Relaxed structures from a DFT study of Ag at the Σ13 (431)[-111] symmetric tilt grain boundary in fcc Cu

They can include metastable forms and reference structures, such as a clean host or a free molecule. Learned potentials proposed many of the starting structures, and made any amorphous part.

A slab (AgCu203), relaxed in r2SCAN with the first 30 atoms held:
204
Lattice="8.2576 5.2632 0 -2.0644 10.5264 0 0 0 36.46" pbc="T T F"
Cu -0.029 3.389 15.951
Cu 2.035 8.652 15.951
Cu 4.101 13.914 15.951
Cu 2.105 2.071 16.213
Cu 4.17 7.334 16.213
Cu 6.234 12.597 16.213
Cu 0.033 5.803 16.358
Cu 6.226 5.803 16.358
Cu 2.098 11.066 16.358
Cu -0.005 1.479 17.526
Cu 4.051 5.285 17.508
Cu 2.059 6.742 17.526
Cu -0.078 10.548 17.508
Cu 6.115 10.548 17.508
Cu 4.125 12.004 17.526
Cu 4.105 2.859 17.551
Cu 1.799 4.215 17.596
Cu -0.025 8.122 17.551
Cu 6.169 8.122 17.551
Cu 3.864 9.479 17.596
Cu 5.928 14.742 17.596
Cu 0.005 5.762 18.693
Cu 6.199 5.762 18.693
Cu 2.071 11.025 18.693
Cu 2.086 2.026 18.859
Cu 4.151 7.29 18.859
Cu 6.215 12.553 18.859
Cu -0.052 3.346 19.14
Cu 2.012 8.609 19.14
Cu 4.077 13.871 19.14
Cu 4.169 4.813 6.5
Cu 0.04 10.076 6.5
Cu 6.233 10.076 6.5
Cu 0.014 3.403 6.797
Cu 2.078 8.666 6.797
Cu 4.142 13.93 6.797
Cu 2.068 1.976 7.096
Cu 4.133 7.24 7.096
Cu 6.197 12.503 7.096
Cu 0.014 5.823 7.394
Cu 6.208 5.823 7.393
Cu 2.079 11.086 7.393
Cu 2.069 4.395 7.724
Cu 4.134 9.658 7.724
Cu 6.198 14.921 7.724
Cu 4.125 2.95 8.061
Cu -0.004 8.213 8.061
Cu 6.189 8.213 8.061
Cu -0.002 1.539 8.405
Cu 2.063 6.803 8.405
Cu 4.127 12.066 8.404
Cu 4.124 5.418 8.816
Cu -0.005 10.681 8.816
Cu 6.189 10.681 8.816
Cu 0.011 3.99 9.158
Cu 6.205 3.99 9.158
Cu 2.076 9.253 9.158
Cu 2.072 2.584 9.514
Cu 4.136 7.848 9.514
Cu 6.201 13.111 9.514
Cu 0.023 6.427 9.844
Cu 6.216 6.427 9.843
Cu 2.087 11.69 9.843
Cu 2.08 5.011 10.208
Cu 4.145 10.274 10.207
Cu 6.209 15.537 10.208
Cu 4.139 3.584 10.53
Cu 0.01 8.847 10.53
Cu 6.204 8.847 10.53
Cu 0.018 2.171 10.908
Cu 2.083 7.435 10.908
Cu 4.147 12.698 10.908
Cu 4.154 6.025 11.251
Cu 0.025 11.288 11.251
Cu 6.218 11.288 11.251
Cu 0.021 4.596 11.588
Cu 6.214 4.596 11.588
Cu 2.086 9.859 11.588
Cu 2.073 3.186 11.972
Cu 4.138 8.449 11.972
Cu 6.202 13.713 11.972
Cu 0.03 7.029 12.297
Cu 6.224 7.029 12.297
Cu 2.095 12.293 12.297
Cu 0.039 0.354 12.669
Cu 2.103 5.618 12.669
Cu 4.168 10.881 12.669
Cu 4.14 4.179 12.953
Cu 0.011 9.442 12.953
Cu 6.205 9.442 12.953
Cu 0.018 2.779 13.397
Cu 2.082 8.042 13.397
Cu 4.147 13.306 13.397
Cu 2.107 1.384 13.715
Cu 4.172 6.647 13.716
Cu 6.236 11.911 13.715
Cu 0.046 5.196 14.009
Cu 6.239 5.196 14.009
Cu 2.11 10.459 14.009
Cu 2.052 3.8 14.467
Cu 4.116 9.064 14.467
Cu 6.181 14.327 14.467
Cu 0.03 7.641 14.772
Cu 6.223 7.641 14.771
Cu 2.094 12.904 14.771
Cu 0.074 0.947 15.132
Cu 2.139 6.21 15.131
Cu 4.203 11.473 15.131
Cu 4.161 4.747 15.293
Cu 0.033 10.011 15.293
Cu 6.226 10.011 15.293
Cu 4.113 4.695 19.724
Cu -0.015 9.958 19.725
Cu 6.177 9.957 19.723
Cu 0.039 0.893 19.914
Cu 2.103 6.158 19.915
Cu 4.167 11.419 19.915
Cu 0 7.592 20.293
Cu 6.193 7.591 20.291
Cu 2.064 12.855 20.293
Cu 2.019 3.754 20.601
Cu 4.083 9.016 20.603
Cu 6.148 14.279 20.602
Cu 0 5.146 21.045
Cu 6.194 5.144 21.044
Cu 2.066 10.409 21.047
Cu 2.069 1.327 21.34
Cu 4.133 6.591 21.34
Cu 6.197 11.852 21.338
Cu -0.014 2.724 21.665
Cu 2.051 7.989 21.67
Cu 4.114 13.248 21.668
Cu 4.105 4.13 22.088
Cu -0.022 9.394 22.09
Cu 6.17 9.391 22.086
Cu 0 0.301 22.383
Cu 2.062 5.566 22.385
Cu 4.128 10.827 22.389
Cu -0.008 6.978 22.758
Cu 6.185 6.976 22.755
Cu 2.057 12.24 22.762
Cu 2.039 3.133 23.087
Cu 4.106 8.398 23.093
Cu 6.17 13.658 23.088
Cu -0.017 4.543 23.464
Cu 6.176 4.541 23.463
Cu 2.052 9.81 23.472
Cu 4.113 5.971 23.801
Cu -0.011 11.235 23.803
Cu 6.179 11.23 23.798
Cu -0.017 2.122 24.14
Cu 2.048 7.389 24.146
Cu 4.111 12.645 24.145
Cu 4.101 3.533 24.513
Cu -0.02 8.801 24.515
Cu 6.17 8.797 24.51
Cu 2.042 4.956 24.847
Cu 6.176 15.483 24.842
Cu 4.112 10.222 24.861
Cu -0.021 6.37 25.205
Cu 6.173 6.371 25.202
Cu 2.05 11.636 25.223
Cu 6.165 13.047 25.547
Cu 2.036 2.523 25.555
Cu 4.103 7.79 25.559
Cu -0.029 3.936 25.913
Cu 6.161 3.937 25.905
Cu 2.046 9.211 25.926
Cu 4.099 5.36 26.253
Cu -0.021 10.629 26.26
Cu 6.164 10.621 26.256
Cu -0.023 1.516 26.601
Cu 2.042 6.781 26.601
Cu 4.108 12.043 26.63
Cu -0.024 8.198 26.941
Cu 6.158 8.194 26.945
Cu 4.087 2.93 26.955
Cu 2.031 4.343 27.288
Cu 4.1 9.619 27.321
Cu 6.16 14.871 27.276
Cu -0.039 5.761 27.638
Cu 6.142 5.773 27.634
Cu 2.027 11.037 27.678
Cu 4.079 7.153 28.043
Cu 6.188 12.429 28.012
Cu 2.009 1.886 28.059
Cu -0.046 3.291 28.393
Cu 2.012 8.57 28.389
Cu 4.061 13.877 28.356
Cu 4.075 4.76 28.735
Cu -0.065 10 28.726
Cu 6.18 9.969 28.726
Cu -0.042 0.894 29.056
Cu 2.03 6.185 29.06
Cu -0.039 7.594 29.368
Cu 6.15 7.571 29.363
Cu 1.97 12.882 29.382
Ag 4.229 11.553 29.473
Cu 6.128 14.25 29.648
Cu 2.01 3.773 29.657
Cu 4.077 8.955 29.678
Cu -0.012 5.171 29.96
Cu 6.176 5.157 29.965
Cu 1.983 10.388 29.989
